Relaxed crystal structures

Nd4OsIn (F-43m), relaxed in r2SCAN:
{"group": "F-43m", "cell": {"a": 14.043}, "sites": [["Nd", "16e", 0.0968, 0.0968, 0.0968], ["Nd", "24f", 0.3075, 0, 0], ["Nd", "24g", 0.5569, 0.25, 0.25], ["Os", "16e", 0.8874, 0.8874, 0.8874], ["In", "16e", 0.3305, 0.3305, 0.3305]]}

Nd11Rh4Cd9 (Cmmm), relaxed in r2SCAN:
{"group": "Cmmm", "cell": {"a": 14.763, "b": 22.168, "c": 3.783}, "sites": [["Nd", "2a", 0, 0, 0], ["Nd", "4g", 0.309, 0, 0], ["Nd", "4i", 0, 0.1621, 0], ["Nd", "4i", 0, 0.373, 0], ["Nd", "8p", 0.248, 0.1686, 0], ["Rh", "8q", 0.1495, 0.3996, 0.5], ["Cd", "2c", 0.5, 0, 0.5], ["Cd", "8q", 0.1026, 0.2628, 0.5], ["Cd", "8q", 0.1459, 0.0705, 0.5]]}

Nd11Ru4In9 (Cmmm), relaxed in r2SCAN:
{"group": "Cmmm", "cell": {"a": 14.689, "b": 21.967, "c": 3.894}, "sites": [["Nd", "2a", 0, 0, 0], ["Nd", "4g", 0.3136, 0, 0], ["Nd", "4i", 0, 0.1634, 0], ["Nd", "4i", 0, 0.3743, 0], ["Nd", "8p", 0.2496, 0.1678, 0], ["Ru", "8q", 0.1494, 0.3995, 0.5], ["In", "2c", 0.5, 0, 0.5], ["In", "8q", 0.1032, 0.2649, 0.5], ["In", "8q", 0.1501, 0.07, 0.5]]}

Nd3In4Ge (I4/mcm), relaxed in r2SCAN:
{"group": "I4/mcm", "cell": {"a": 8.503, "c": 11.865}, "sites": [["Nd", "4a", 0, 0, 0.25], ["Nd", "8h", 0.1645, 0.6645, 0], ["In", "16l", 0.1432, 0.6432, 0.3184], ["Ge", "4c", 0, 0, 0]]}

Nd3Mg4Ge (I4/mcm), relaxed in r2SCAN:
{"group": "I4/mcm", "cell": {"a": 8.453, "c": 12.322}, "sites": [["Nd", "4a", 0, 0, 0.25], ["Nd", "8h", 0.166, 0.666, 0], ["Mg", "16l", 0.1385, 0.6385, 0.3221], ["Ge", "4c", 0, 0, 0]]}

Nd3In4Ge (I4/mcm), no spin, relaxed in r2SCAN:
{"group": "I4/mcm", "cell": {"a": 8.506, "c": 11.858}, "sites": [["Nd", "4a", 0, 0, 0.25], ["Nd", "8h", 0.1647, 0.6647, 0], ["In", "16l", 0.1433, 0.6433, 0.3184], ["Ge", "4c", 0, 0, 0]]}

Nd3Rh2Ge2 (Pbcm), relaxed in r2SCAN:
{"group": "Pbcm", "cell": {"a": 5.678, "b": 8.072, "c": 13.489}, "sites": [["Nd", "4d", 0.1385, 0.2481, 0.25], ["Nd", "8e", 0.3557, 0.608, 0.0996], ["Rh", "8e", 0.1215, 0.5378, 0.591], ["Ge", "4c", 0.1481, 0.25, 0], ["Ge", "4d", 0.3553, 0.8951, 0.25]]}

Nd3Ni2Ge2 (Pbcm), relaxed in r2SCAN:
{"group": "Pbcm", "cell": {"a": 5.713, "b": 8.037, "c": 12.837}, "sites": [["Nd", "4d", 0.1381, 0.2519, 0.25], ["Nd", "8e", 0.3627, 0.6068, 0.1008], ["Ni", "8e", 0.113, 0.536, 0.5867], ["Ge", "4c", 0.1451, 0.25, 0], ["Ge", "4d", 0.3375, 0.9025, 0.25]]}

Nd5Pb2Sn2 (Cmce), relaxed in r2SCAN:
{"group": "Cmce", "cell": {"a": 16.117, "b": 8.442, "c": 8.447}, "sites": [["Nd", "4a", 0, 0, 0], ["Nd", "16g", 0.1367, 0.1726, 0.3309], ["Pb", "8d", 0.2062, 0, 0], ["Sn", "8f", 0, 0.1281, 0.6296]]}

NdAlGe (I41md), relaxed in r2SCAN:
{"group": "I4_1md", "cell": {"a": 4.267, "c": 14.664}, "sites": [["Nd", "4a", 0, 0, 0], ["Al", "4a", 0, 0, 0.584], ["Ge", "4a", 0, 0, 0.4178]]}
